Relaxed surfaces of Ti4O5 (I4/m)

Miller indices refer to the conventional cell with roughly a = 6.6 Å, c = 4.1 Å. A slab's termination, or an adsorbate's site, needn't be the most stable one. Unless it was free, the lattice is the bulk crystal's, which may come from another functional.

A (001) slab (25 O and 20 Ti atoms), relaxed in r2SCAN:
45
Lattice="6.5966 0 0 0 6.5966 0 0 0 22.9851" pbc="T T F"
O 3.298 3.298 7.182
O 4.489 0.627 7.267
O 0.627 2.108 7.267
O 5.97 4.489 7.267
O 2.108 5.97 7.267
Ti 2.518 1.376 7.505
Ti 5.221 2.518 7.505
Ti 1.376 4.079 7.505
Ti 4.079 5.221 7.505
Ti 4.732 0.684 9.342
Ti 0.684 1.864 9.342
Ti 5.913 4.732 9.342
Ti 1.864 5.913 9.342
O 0 0 9.469
O 2.693 1.283 9.471
O 5.313 2.693 9.471
O 1.283 3.904 9.471
O 3.904 5.313 9.471
O 4.534 0.631 11.493
Ti 2.59 1.423 11.493
O 0.631 2.063 11.493
Ti 5.173 2.59 11.493
O 3.298 3.298 11.493
Ti 1.423 4.007 11.493
O 5.965 4.534 11.493
Ti 4.007 5.173 11.493
O 2.063 5.965 11.493
O 0 0 13.516
O 2.693 1.283 13.514
O 5.313 2.693 13.514
O 1.283 3.904 13.514
O 3.904 5.313 13.514
Ti 4.732 0.684 13.643
Ti 0.684 1.864 13.643
Ti 5.913 4.732 13.643
Ti 1.864 5.913 13.643
Ti 2.518 1.376 15.48
Ti 5.221 2.518 15.48
Ti 1.376 4.079 15.48
Ti 4.079 5.221 15.48
O 4.489 0.627 15.718
O 0.627 2.108 15.718
O 5.97 4.489 15.718
O 2.108 5.97 15.718
O 3.298 3.298 15.803

A (310) slab (25 O and 20 Ti atoms), relaxed in r2SCAN:
45
Lattice="4.1425 0 0 2.0713 10.4301 0 0 0 23.2158" pbc="T T F"
O 2.071 10.403 7.203
O 2.071 1.895 7.329
O 4.143 4.01 7.345
O 4.143 8.206 7.284
O 2.071 6.352 7.418
Ti 4.143 2.081 7.542
Ti 4.143 5.912 7.518
Ti 2.071 8.401 7.636
Ti 4.143 10.273 7.639
Ti 2.071 1.978 9.383
Ti 4.143 4.265 9.37
Ti 4.143 8.433 9.435
O 4.143 2.108 9.54
O 2.071 4.012 9.515
O 4.143 6.359 9.516
O 2.071 0.004 9.597
Ti 2.071 6.089 9.553
O 2.071 8.238 9.594
O 2.071 2.181 11.535
Ti 2.071 0.116 11.596
Ti 4.143 1.97 11.62
O 4.143 4.073 11.587
Ti 2.071 4.313 11.556
O 2.071 6.258 11.608
O 4.143 8.444 11.628
Ti 2.071 8.203 11.66
O 2.071 10.335 11.681
O 4.143 2.082 13.619
O 2.071 4.278 13.621
O 4.143 6.157 13.7
Ti 2.071 6.427 13.663
O 2.071 8.504 13.701
O 4.143 10.408 13.676
Ti 4.143 0.108 13.833
Ti 4.143 4.083 13.78
Ti 4.143 8.251 13.846
Ti 4.143 2.244 15.577
Ti 2.071 4.115 15.58
Ti 2.071 0.005 15.673
Ti 4.143 6.604 15.698
O 2.071 6.164 15.798
O 4.143 0.191 15.887
O 4.143 4.31 15.932
O 4.143 8.506 15.87
O 2.071 2.113 16.013
